Relaxed surfaces of Hf3P (I-4)

Miller indices refer to the conventional cell with roughly a = 10.6 Å, c = 5.3 Å. A slab's termination, or an adsorbate's site, needn't be the most stable one. Unless it was free, the lattice is the bulk crystal's, which may come from another functional.

A (310) slab (36 Hf and 12 P atoms), relaxed in r2SCAN with the first 18 atoms held:
48
Lattice="5.2751 0 0 2.6376 16.9591 0 0 0 24.8204" pbc="T T F"
Hf 2.538 12.682 10.537
Hf 2.674 9.302 10.892
Hf 5.312 7.657 11.12
Hf 5.176 4.277 11.475
Hf 4.08 1.311 11.751
Hf 2.737 6.315 11.891
Hf 5.238 13.453 11.879
P 1.472 1.951 12.116
Hf 3.833 16.214 12.317
P 3.803 11.285 12.446
P 6.441 15.849 12.957
Hf 6.47 10.92 13.086
P 1.472 8.224 13.288
Hf 2.737 3.861 13.513
Hf 2.601 13.681 13.525
Hf 4.08 8.864 13.653
Hf 5.176 5.899 13.929
Hf 5.312 2.519 14.284
Hf 5.412 16.037 7.675
Hf 2.755 14.303 7.837
Hf 2.855 11.035 8.204
Hf 1.339 8.139 8.515
Hf 5.177 3.357 8.59
P 3.991 8.647 8.617
Hf 5.477 13.15 8.588
Hf 3.819 6.052 9.027
P 3.715 1.165 9.101
P 1.178 5.648 9.405
Hf 1.11 0.737 9.646
P 4.149 15.043 9.913
Hf 5.379 10.641 10.091
Hf 2.587 3.486 10.151
Hf 6.764 15.624 10.306
Hf 2.637 0.84 14.515
Hf 5.179 14.416 14.918
Hf 2.612 6.695 15.243
Hf 4.023 11.445 15.176
Hf 2.726 16.451 15.344
P 6.651 12.057 15.446
Hf 6.525 9.356 15.707
P 1.196 4.53 15.972
P 3.869 9.019 16.311
Hf 3.835 4.142 16.368
P 3.997 1.554 16.747
Hf 2.654 13.943 16.651
Hf 5.231 6.796 16.826
Hf 1.329 2.049 16.867
Hf 5.41 16.224 17.137

A (150) slab (60 Hf and 20 P atoms), relaxed in r2SCAN:
80
Lattice="5.2751 0 0 2.6376 27.3458 0 0 0 24.6049" pbc="T T F"
Hf 4.171 8.577 7.741
Hf 5.034 12.134 7.806
Hf 5.205 17.259 7.836
Hf 5.443 4.334 7.928
Hf 5.36 20.589 7.902
P 6.448 22.974 8.025
P 3.742 0.184 8.063
P 4.326 14.663 8.082
Hf 3.833 23.704 8.073
Hf 3.842 26.781 8.07
P 1.577 8.399 8.282
Hf 2.697 2.63 8.414
Hf 2.705 5.913 8.496
Hf 2.602 18.52 8.583
Hf 1.651 14.635 8.683
Hf 2.491 10.89 8.774
Hf 6.599 25.251 9.34
Hf 5.272 1.735 9.603
Hf 2.709 21.233 9.681
Hf 5.286 6.818 9.828
P 4.11 4.25 10.104
Hf 5.089 10.165 10.104
P 6.454 16.887 10.193
P 4.036 25.254 10.192
P 6.424 12.511 10.321
Hf 3.856 16.186 10.269
Hf 3.823 13.182 10.386
Hf 5.163 19.274 10.402
Hf 5.277 22.592 10.468
Hf 2.585 0.409 10.625
Hf 2.725 8.168 10.694
Hf 1.45 4.244 10.766
Hf 2.639 23.63 11.736
Hf 1.425 14.739 11.776
Hf 2.592 18.521 11.771
Hf 7.806 26.951 11.906
P 6.741 21.016 12.045
Hf 2.683 10.777 12.075
P 1.167 1.957 12.266
Hf 3.842 2.692 12.254
P 1.167 6.457 12.339
Hf 3.842 5.722 12.351
Hf 5.32 24.983 12.53
P 4.104 14.744 12.56
Hf 5.168 8.809 12.699
Hf 5.23 17.239 12.834
Hf 4.063 21.021 12.829
Hf 5.277 12.13 12.869
Hf 1.45 4.17 13.839
Hf 2.725 0.246 13.911
Hf 2.585 8.005 13.98
Hf 2.64 13.168 14.137
Hf 2.525 16.486 14.203
Hf 6.46 22.578 14.219
Hf 6.494 19.574 14.336
P 3.786 23.249 14.284
P 1.398 10.506 14.413
P 3.816 18.873 14.412
P 4.11 4.164 14.501
Hf 7.727 25.595 14.501
Hf 5.286 1.597 14.777
Hf 5.347 14.527 14.924
Hf 5.272 6.679 15.002
Hf 3.962 10.509 15.265
Hf 5.129 24.869 15.831
Hf 4.289 21.125 15.922
Hf 5.239 17.24 16.022
Hf 2.705 2.501 16.109
Hf 2.697 5.784 16.19
P 1.577 0.015 16.323
P 3.742 8.23 16.542
Hf 1.204 8.979 16.534
Hf 1.196 12.056 16.532
P 6.964 21.097 16.523
P 3.811 12.785 16.58
Hf 5.443 4.08 16.677
Hf 2.723 15.171 16.703
Hf 2.567 18.501 16.769
Hf 2.396 23.626 16.799
Hf 6.809 27.183 16.864
